Relaxed crystal structures

Fe3ZnH (Pm-3m), relaxed in r2SCAN:
{"group": "Pm-3m", "cell": {"a": 3.672}, "sites": [["Fe", "3c", 0, 0.5, 0.5], ["Zn", "1a", 0, 0, 0], ["H", "1b", 0.5, 0.5, 0.5]]}
